Relaxed crystal structures

In2Ti2O7 (Pnma), no spin, relaxed in r2SCAN:
{"group": "Pnma", "cell": {"a": 7.128, "b": 6.997, "c": 9.871}, "sites": [["In", "4a", 0, 0, 0], ["In", "4c", 0.2447, 0.25, 0.2359], ["Ti", "4b", 0, 0, 0.5], ["Ti", "4c", 0.2779, 0.25, 0.7432], ["O", "4c", 0.0545, 0.25, 0.8471], ["O", "4c", 0.4349, 0.25, 0.0593], ["O", "4c", 0.4826, 0.25, 0.3687], ["O", "8d", 0.1469, 0.519, 0.3331], ["O", "8d", 0.234, 0.0654, 0.5935]]}
